Relaxed surfaces of Ba3RbO2 (Pmmn)

Miller indices refer to the conventional cell with roughly a = 4.4 Å, b = 14.6 Å, c = 9.4 Å. A slab's termination, or an adsorbate's site, needn't be the most stable one. Unless it was free, the lattice is the bulk crystal's, which may come from another functional.

A (001) slab (12 Ba, 8 O and 4 Rb atoms), relaxed in r2SCAN:
24
Lattice="4.3619 0 0 0 14.5671 0 0 0 34.0847" pbc="T T F"
Rb 3.271 10.925 7.819
Ba 1.09 0.332 10.771
Ba 1.09 6.951 10.771
O 3.271 1.189 11.775
O 3.271 6.094 11.775
Ba 3.271 3.642 12.343
Ba 1.09 10.925 12.399
O 1.09 8.406 12.777
O 1.09 13.445 12.777
Ba 3.271 7.594 13.833
Ba 3.271 14.256 13.833
Rb 1.09 3.642 16.809
Rb 3.271 10.925 17.276
Ba 1.09 0.311 20.251
Ba 1.09 6.973 20.251
O 3.271 1.122 21.308
O 3.271 6.161 21.308
Ba 3.271 3.642 21.686
Ba 1.09 10.925 21.742
O 1.09 8.473 22.31
O 1.09 13.378 22.31
Ba 3.271 7.616 23.314
Ba 3.271 14.235 23.314
Rb 1.09 3.642 26.266

A (001) slab (12 Ba, 8 O and 4 Rb atoms), relaxed in r2SCAN:
24
Lattice="4.3619 0 0 0 14.5671 0 0 0 35.3665" pbc="T T F"
Rb 1.09 3.642 7.835
Ba 1.09 0.22 11.491
Ba 1.09 7.064 11.491
O 3.271 1.098 12.442
O 3.271 6.186 12.442
Ba 3.271 3.642 12.611
Ba 1.09 10.925 13.429
O 1.09 8.402 13.585
O 1.09 13.448 13.585
Ba 3.271 7.492 14.592
Ba 3.271 14.359 14.592
Rb 1.09 3.642 17.284
Rb 3.271 10.925 18.083
Ba 1.09 0.208 20.775
Ba 1.09 7.075 20.775
O 3.271 1.119 21.781
O 3.271 6.165 21.781
Ba 3.271 3.642 21.938
Ba 1.09 10.925 22.755
O 1.09 8.382 22.924
O 1.09 13.469 22.924
Ba 3.271 7.503 23.876
Ba 3.271 14.347 23.876
Rb 3.271 10.925 27.532

A (012) slab (18 Ba, 12 O and 6 Rb atoms), relaxed in r2SCAN with the first 21 atoms held:
36
Lattice="4.3619 0 0 0 30.617 0 0 0 32.3113" pbc="T T F"
Ba 1.09 16.527 12.428
Rb 1.09 4.814 12.555
Ba 3.271 20.151 12.643
O 3.271 17.668 13.12
Ba 3.271 24.409 13.132
Ba 1.09 9.102 14.827
O 1.09 15.843 14.84
Ba 1.09 13.36 15.316
Rb 3.271 28.697 15.404
Ba 3.271 16.984 15.531
O 3.271 8.581 16.056
O 1.09 11.068 16.383
Ba 1.09 2.666 16.907
Rb 1.09 21.569 17.034
Ba 3.271 6.289 17.122
O 3.271 3.807 17.598
Ba 3.271 10.547 17.611
O 1.09 1.981 19.318
Ba 1.09 25.857 19.306
Ba 1.09 30.116 19.795
Rb 3.271 14.835 19.883
Rb 1.09 18.61 7.947
Ba 1.09 30.302 8.067
Ba 3.271 3.203 8.241
O 3.271 0.91 8.634
Ba 1.09 22.961 10.358
O 1.09 29.781 10.433
Ba 1.09 27.264 10.97
Ba 3.271 0.272 11.193
O 3.271 22.464 11.553
O 1.09 24.93 11.882
Ba 3.271 3.091 19.995
O 3.271 25.59 20.414
O 1.09 27.895 20.889
Ba 3.271 27.282 22.024
Rb 3.271 1.002 24.517

A (011) slab (12 Ba, 8 O and 4 Rb atoms), relaxed in r2SCAN with the first 9 atoms held:
24
Lattice="4.3619 0 0 0 17.3436 0 0 0 31.2512" pbc="T T F"
O 3.271 12.895 12.621
O 1.09 11.575 14.755
Ba 3.271 12.856 15.128
Rb 1.09 0.331 15.395
Ba 1.09 9.3 15.856
Ba 1.09 5.06 16.483
O 1.09 7.361 17.478
O 3.271 4.874 17.804
Ba 3.271 7.175 18.799
Ba 1.09 4.082 8.245
Ba 1.09 17.27 8.703
O 1.09 2.262 9.687
O 3.271 17.121 9.957
Ba 3.271 2.033 11.087
Ba 3.271 15.209 11.657
Rb 3.271 6.848 11.857
Ba 1.09 11.618 12.272
Ba 3.271 2.999 19.518
Ba 1.09 16.708 19.93
Rb 3.271 11.874 20.129
O 3.271 0.663 20.297
O 1.09 16.72 22.296
Ba 3.271 0.343 22.834
Rb 1.09 5.67 23.341

A (101) slab (18 Ba, 12 O and 6 Rb atoms), relaxed in r2SCAN with the first 12 atoms held:
36
Lattice="10.3743 0 0 0 14.5671 0 0 0 26.2464" pbc="T T F"
O 8.511 8.417 11.908
O 8.511 13.434 11.908
Rb 3.521 10.925 11.999
Ba 8.792 10.925 12.038
Ba 0.028 0.26 12.784
Ba 0.028 7.024 12.784
Ba 6.679 7.543 13.462
Ba 6.679 14.307 13.462
Rb 3.185 3.642 14.247
Ba 8.289 3.642 14.208
O 8.57 1.133 14.339
O 8.57 6.151 14.339
Rb 5.25 10.925 7.264
Ba 10.345 10.925 7.457
O 0.014 8.852 8.651
O 0.014 12.999 8.651
Ba 1.828 7.436 9.151
Ba 1.828 14.414 9.151
Ba 8.486 7.595 9.547
Ba 8.486 14.256 9.547
Rb 5.178 3.642 9.805
Ba 0.058 3.642 10.116
O 0.094 1.11 10.345
O 0.094 6.174 10.345
O 6.612 8.393 15.901
O 6.612 13.458 15.901
Ba 6.648 10.925 16.13
Rb 1.528 10.925 16.441
Ba 8.595 0.311 16.699
Ba 8.595 6.972 16.699
Ba 4.878 0.153 17.096
Ba 4.878 7.131 17.096
O 6.692 1.568 17.595
O 6.692 5.715 17.595
Ba 6.736 3.642 18.789
Rb 1.456 3.642 18.982
